Relaxed structures: Fd-3m C(100) on Pa-3 MgTe2(100)

8 cells of C(100) on 1 of MgTe2(100), with [010] along [010]; the film is strained by −1.1% and −1.1% in the plane and +0.3% along its normal. The learned potential PET-MAD placed the film on the substrate, for up to three pairs of terminations. DFT then relaxed up to 6 Å on each side of the interface, with the rest of the substrate held and the rest of the film rigid, and the same atoms of each slab alone.

The interface (C128H16Mg14Te28), relaxed in r2SCAN+rVV10:
186
Lattice="7.0431 0 0 0 7.0431 0 0 0 51.84" pbc="T T F"
Te 6.22 2.591 6.539
Te 4.353 6.107 6.542
Mg 3.66 3.488 7.615
Mg 6.907 7.017 7.619
Te 2.725 0.717 8.069
Te 0.804 4.244 8.068
Te 6.217 0.832 10.207
Te 4.345 4.352 10.203
Mg 3.476 0.029 10.889
Mg 0.043 3.551 10.888
Te 2.724 2.724 11.728
Te 0.797 6.246 11.728
Te 6.246 2.724 13.654
Te 4.319 6.246 13.654
Mg 0 0 14.452
Mg 3.522 3.522 14.452
Te 2.724 0.797 15.249
Te 0.797 4.319 15.249
Te 6.246 0.797 17.176
Te 4.319 4.319 17.176
Mg 3.522 0 17.973
Mg 0 3.522 17.973
Te 2.724 2.724 18.771
Te 0.797 6.246 18.771
Te 6.246 2.724 20.698
Te 4.319 6.246 20.698
Mg 0 0 21.495
Mg 3.522 3.522 21.495
Te 2.724 0.797 22.293
Te 0.797 4.319 22.293
Te 6.246 0.797 24.219
Te 4.319 4.319 24.219
Mg 3.522 0.013 25.014
Mg 7.021 3.539 25.005
Te 2.672 2.781 25.828
Te 0.794 6.255 25.835
Te 4.38 6.275 27.644
Te 6.15 2.634 27.791
Mg 3.694 3.762 28.532
Mg 6.867 0.149 28.718
Te 2.677 1.158 29.053
Te 0.896 4.628 29.272
C 3.088 0.003 30.918
C 0.277 0.608 30.919
C 1.437 1.738 30.951
C 5.648 2.462 30.974
C 6.789 3.597 30.968
C 3.862 4.213 31.003
C 1.974 5.86 30.981
C 4.866 5.218 31.069
C 6.186 1.257 31.675
C 4.448 3.002 31.696
C 4.295 6.451 31.681
C 2.515 1.114 31.8
C 0.833 2.907 31.754
C 6.101 4.684 31.758
C 2.666 4.786 31.769
C 0.885 6.543 31.779
C 5.241 0.335 32.523
C 3.492 2.066 32.554
C 1.751 3.837 32.578
C 7.007 5.618 32.582
C 7.027 2.091 32.732
C 1.717 0.308 32.778
C 5.271 3.835 32.756
C 3.475 5.621 32.754
C 4.376 1.204 33.48
C 2.62 2.96 33.496
C 0.852 4.723 33.503
C 6.123 6.491 33.485
C 0.841 1.196 33.6
C 6.141 2.958 33.594
C 4.372 4.729 33.589
C 2.608 6.487 33.617
C 3.502 0.332 34.444
C 6.995 0.318 34.441
C 1.737 2.09 34.443
C 5.247 2.073 34.438
C 3.487 3.835 34.44
C 7.025 3.85 34.445
C 5.259 5.615 34.438
C 1.724 5.593 34.451
C 2.611 1.202 35.334
C 6.132 1.202 35.334
C 0.85 2.962 35.334
C 4.371 2.962 35.334
C 2.611 4.723 35.334
C 6.132 4.723 35.334
C 0.85 6.484 35.334
C 4.371 6.484 35.334
C 1.73 0.321 36.226
C 5.252 0.321 36.226
C 3.491 2.082 36.226
C 7.012 2.082 36.226
C 1.73 3.843 36.226
C 5.252 3.843 36.226
C 3.491 5.604 36.226
C 7.012 5.604 36.226
C 0.85 1.202 37.119
C 4.371 1.202 37.119
C 2.611 2.962 37.119
C 6.132 2.962 37.119
C 0.85 4.723 37.119
C 4.371 4.723 37.119
C 2.611 6.484 37.119
C 6.132 6.484 37.119
C 3.491 0.321 38.011
C 7.012 0.321 38.011
C 1.73 2.082 38.011
C 5.252 2.082 38.011
C 3.491 3.843 38.011
C 7.012 3.843 38.011
C 1.73 5.604 38.011
C 5.252 5.604 38.011
C 2.611 1.202 38.904
C 6.132 1.202 38.904
C 0.85 2.962 38.904
C 4.371 2.962 38.904
C 2.611 4.723 38.904
C 6.132 4.723 38.904
C 0.85 6.484 38.904
C 4.371 6.484 38.904
C 1.73 0.321 39.796
C 5.252 0.321 39.796
C 3.491 2.082 39.796
C 7.012 2.082 39.796
C 1.73 3.843 39.796
C 5.252 3.843 39.796
C 3.491 5.604 39.796
C 7.012 5.604 39.796
C 0.85 1.201 40.684
C 4.371 1.201 40.684
C 2.611 2.962 40.684
C 6.132 2.962 40.684
C 0.85 4.723 40.684
C 4.371 4.723 40.684
C 2.611 6.483 40.684
C 6.132 6.483 40.684
C 3.491 0.321 41.575
C 7.013 0.321 41.575
C 1.73 2.082 41.575
C 5.252 2.082 41.575
C 3.491 3.842 41.575
C 7.013 3.842 41.575
C 1.73 5.603 41.575
C 5.252 5.603 41.575
C 2.609 1.2 42.46
C 6.131 1.2 42.46
C 0.849 2.961 42.46
C 4.37 2.961 42.46
C 2.609 4.721 42.46
C 6.131 4.721 42.46
C 0.849 6.482 42.46
C 4.37 6.482 42.46
C 1.728 0.318 43.361
C 5.249 0.318 43.361
C 3.488 2.079 43.361
C 7.01 2.079 43.361
C 1.728 3.84 43.361
C 5.249 3.84 43.361
C 3.488 5.6 43.361
C 7.01 5.6 43.361
C 0.955 1.306 44.199
C 4.476 1.306 44.199
C 2.715 3.067 44.199
C 6.237 3.067 44.199
C 0.955 4.827 44.199
C 4.476 4.827 44.199
C 2.715 6.588 44.199
C 6.237 6.588 44.199
H 3.427 0.257 44.448
H 6.948 0.257 44.448
H 1.666 2.018 44.448
H 5.188 2.018 44.448
H 3.427 3.779 44.448
H 6.948 3.779 44.448
H 1.666 5.539 44.448
H 5.188 5.539 44.448
H 0.686 1.032 45.221
H 4.207 1.032 45.221
H 2.447 2.793 45.221
H 5.968 2.793 45.221
H 0.686 4.554 45.221
H 4.207 4.554 45.221
H 2.447 6.314 45.221
H 5.968 6.314 45.221
